Relaxed structures: Fm-3m LaS(100) on I-42m Cu2WS4(001)

8 cells of LaS(100) on 5 of Cu2WS4(001), with [010] along [120]; the film is strained by +2.9% and +2.9% in the plane and −1.0% along its normal. The learned potential PET-MAD placed the film on the substrate, for up to three pairs of terminations. DFT then relaxed up to 6 Å on each side of the interface, with the rest of the substrate held and the rest of the film rigid, and the same atoms of each slab alone.

The interface (40 Cu, 32 La, 112 S and 20 W atoms), relaxed in r2SCAN+rVV10:
204
Lattice="5.3975 10.7949 0 -10.7949 5.3975 0 0 0 43.2" pbc="T T F"
S -6.807 3.987 6.948
S -1.409 3.987 6.948
S -9.388 6.806 6.948
S -3.991 6.806 6.948
S 1.407 6.806 6.948
S -6.807 9.384 6.948
S -1.409 9.384 6.948
S 3.988 9.385 6.948
S -3.991 12.203 6.948
S 1.407 12.203 6.948
W -2.7 2.698 8.235
Cu -8.098 5.398 8.247
Cu -2.701 5.398 8.247
Cu 2.697 5.398 8.247
W -8.097 8.096 8.235
W -2.7 8.096 8.235
W 2.698 8.096 8.235
Cu -2.701 10.795 8.247
Cu 2.697 10.795 8.247
W -2.7 13.493 8.235
Cu 0 2.694 8.251
Cu -5.397 8.092 8.251
Cu 0 8.092 8.251
Cu -5.397 13.489 8.251
Cu 0 13.489 8.251
S -1.416 1.41 9.533
S -3.988 3.984 9.533
S 1.409 3.984 9.533
S -6.813 6.808 9.533
S -1.416 6.808 9.533
S -3.988 9.381 9.533
S 1.409 9.381 9.533
S -6.813 12.205 9.533
S -1.416 12.205 9.533
S -3.988 14.779 9.533
S -6.686 4.109 12.066
S -1.288 4.11 12.066
S -9.507 6.686 12.066
S -4.109 6.686 12.066
S 1.288 6.686 12.066
S -6.685 9.507 12.066
S -1.288 9.507 12.066
S 4.11 9.507 12.066
S -4.109 12.083 12.066
S 1.288 12.083 12.066
W 0 0 13.354
Cu -5.397 2.699 13.354
Cu 0 2.699 13.354
Cu -8.096 5.397 13.354
W -5.397 5.398 13.354
Cu -2.699 5.397 13.354
W 0 5.398 13.354
Cu 2.699 5.398 13.354
Cu -5.397 8.096 13.354
Cu 0 8.096 13.354
W -5.397 10.795 13.354
Cu -2.699 10.795 13.354
W 0 10.795 13.354
Cu 2.699 10.795 13.354
Cu -5.397 13.494 13.354
S -1.288 1.288 14.643
S -4.109 4.109 14.643
S 1.288 4.11 14.643
S -6.686 6.686 14.643
S -1.288 6.686 14.643
S -4.109 9.507 14.643
S 1.288 9.507 14.643
S -6.685 12.083 14.643
S -1.288 12.083 14.643
S -4.109 14.904 14.643
S -6.808 3.987 17.118
S -1.411 3.987 17.118
S -9.384 6.808 17.118
S -3.987 6.808 17.118
S 1.411 6.808 17.118
S -6.808 9.384 17.118
S -1.411 9.384 17.118
S 3.987 9.384 17.118
S -3.987 12.206 17.118
S 1.411 12.206 17.118
Cu -5.397 2.699 18.407
W -2.699 2.699 18.407
Cu 0 2.699 18.407
Cu -8.096 5.397 18.407
Cu -2.699 5.397 18.407
Cu 2.699 5.398 18.407
W -8.096 8.096 18.407
Cu -5.397 8.096 18.407
W -2.699 8.096 18.407
Cu 0 8.096 18.407
W 2.699 8.096 18.407
Cu -2.699 10.795 18.407
Cu 2.699 10.795 18.407
Cu -5.397 13.494 18.407
W -2.699 13.494 18.407
S -1.411 1.411 19.695
S -3.987 3.987 19.695
S 1.411 3.987 19.695
S -6.808 6.808 19.695
S -1.411 6.808 19.695
S -3.987 9.384 19.695
S 1.411 9.384 19.695
S -6.808 12.206 19.695
S -1.411 12.206 19.695
S -3.987 14.782 19.695
S -1.325 4.125 22.125
S -9.465 6.672 22.123
S 1.279 6.664 22.121
S -6.63 9.486 22.061
S 4.12 9.532 22.121
S 1.235 12.105 22.06
S -6.738 4.098 22.185
S -4.055 6.7 22.185
S -1.371 9.426 22.228
S -4.024 12.166 22.227
Cu 0.004 2.7 23.308
Cu -8.102 10.723 23.306
W -5.437 10.851 23.349
Cu 2.709 10.87 23.306
W 0.004 0.031 23.417
W -5.395 5.398 23.396
W 0 5.369 23.419
Cu -5.331 8.141 23.418
Cu 0.106 8.078 23.435
W 0.042 10.742 23.35
Cu -5.5 13.515 23.434
Cu -0.063 13.452 23.416
Cu -2.721 5.306 23.489
Cu -8.07 5.491 23.49
Cu -2.697 10.797 23.492
S -1.342 1.435 24.668
S 1.347 3.967 24.669
S -1.347 6.753 24.665
S -4.048 14.841 24.664
S -4.193 3.994 24.831
S -6.6 6.803 24.83
S 1.532 9.547 24.754
S -6.926 12.05 24.751
S -4.186 9.605 24.887
S -1.21 11.989 24.886
La -6.627 9.669 26.447
La 1.229 11.93 26.449
La -5.396 5.4 27.067
La 0.002 2.702 27.177
La 2.701 8.101 27.158
La -2.698 10.798 27.223
La -1.302 6.704 27.512
La -4.091 14.892 27.512
S -2.567 4.036 27.572
S 1.381 5.467 27.575
S -8.225 6.765 27.571
S -3.971 7.98 27.598
S -0.09 9.421 27.589
S 4.021 10.733 27.575
S -5.306 12.175 27.588
S -1.422 13.615 27.598
S 0.002 2.703 30.227
S -5.396 5.401 30.216
S 2.7 8.1 30.21
S -2.698 10.799 30.226
S -6.731 9.451 30.272
S 1.336 12.147 30.271
La -2.706 4.013 30.425
La 1.395 5.394 30.43
S -1.344 6.739 30.369
La -8.086 6.79 30.425
La -4.068 8.099 30.43
La 0.012 9.469 30.443
La 4.005 10.807 30.43
La -5.407 12.129 30.443
La -1.327 13.498 30.43
S -4.051 14.858 30.369
La 0.003 2.702 33.29
S -2.699 4.053 33.279
La -5.395 5.401 33.29
S 1.349 5.402 33.279
S -8.097 6.751 33.279
La -1.347 6.75 33.29
S -4.049 8.101 33.279
La 2.701 8.099 33.29
La -6.744 9.449 33.29
S -0.001 9.45 33.279
La -2.696 10.798 33.29
S 4.047 10.799 33.279
S -5.398 12.149 33.279
La 1.352 12.147 33.29
S -1.35 13.498 33.279
La -4.045 14.846 33.29
La -2.699 4.049 36.048
La 1.349 5.399 36.048
La -8.097 6.748 36.048
La -4.048 8.098 36.048
La 0 9.447 36.048
La 4.048 10.796 36.048
La -5.398 12.146 36.048
La -1.35 13.495 36.048
S 0.002 2.701 36.286
S -5.396 5.4 36.286
S -1.348 6.749 36.286
S 2.701 8.099 36.286
S -6.745 9.448 36.286
S -2.697 10.798 36.286
S 1.351 12.147 36.286
S -4.046 14.846 36.286

The strained slab of Fm-3m LaS(100) alone (32 La and 32 S atoms), relaxed in r2SCAN+rVV10:
64
Lattice="5.3975 10.7949 0 -10.7949 5.3975 0 0 0 22.4" pbc="T T F"
S -2.696 4.055 6.751
S 1.352 5.405 6.751
S -8.093 6.754 6.751
S -4.045 8.104 6.751
S 0.003 9.453 6.751
S 4.051 10.802 6.751
S -5.395 12.152 6.751
S -1.347 13.501 6.751
La 0.001 2.705 6.988
La -5.396 5.404 6.988
La -1.348 6.753 6.988
La 2.7 8.102 6.988
La -6.746 9.452 6.988
La -2.698 10.801 6.988
La 1.35 12.15 6.988
La -4.047 14.849 6.988
S 0 2.707 9.757
La -2.696 4.055 9.752
S -5.397 5.406 9.757
La 1.352 5.405 9.752
La -8.093 6.754 9.752
S -1.349 6.755 9.757
La -4.045 8.103 9.752
S 2.699 8.105 9.757
S -6.747 9.454 9.757
La 0.003 9.453 9.752
S -2.699 10.804 9.757
La 4.051 10.802 9.752
La -5.395 12.151 9.752
S 1.35 12.153 9.757
La -1.346 13.501 9.752
S -4.048 14.852 9.757
S -2.698 4.055 12.642
S 1.35 5.405 12.642
S -8.096 6.754 12.642
S -4.048 8.104 12.642
S 0.001 9.453 12.642
S 4.049 10.802 12.642
S -5.397 12.152 12.642
S -1.349 13.501 12.642
La 0.004 2.705 12.653
La -5.393 5.403 12.653
La -1.345 6.753 12.653
La 2.703 8.102 12.653
La -6.743 9.451 12.653
La -2.695 10.801 12.653
La 1.353 12.15 12.653
La -4.044 14.849 12.653
La -2.698 4.052 15.411
La 1.35 5.402 15.411
La -8.095 6.751 15.411
La -4.047 8.1 15.411
La 0.001 9.45 15.411
La 4.049 10.799 15.411
La -5.396 12.148 15.411
La -1.348 13.498 15.411
S 0.003 2.704 15.649
S -5.394 5.403 15.649
S -1.346 6.752 15.649
S 2.702 8.102 15.649
S -6.744 9.451 15.649
S -2.696 10.8 15.649
S 1.352 12.15 15.649
S -4.045 14.848 15.649
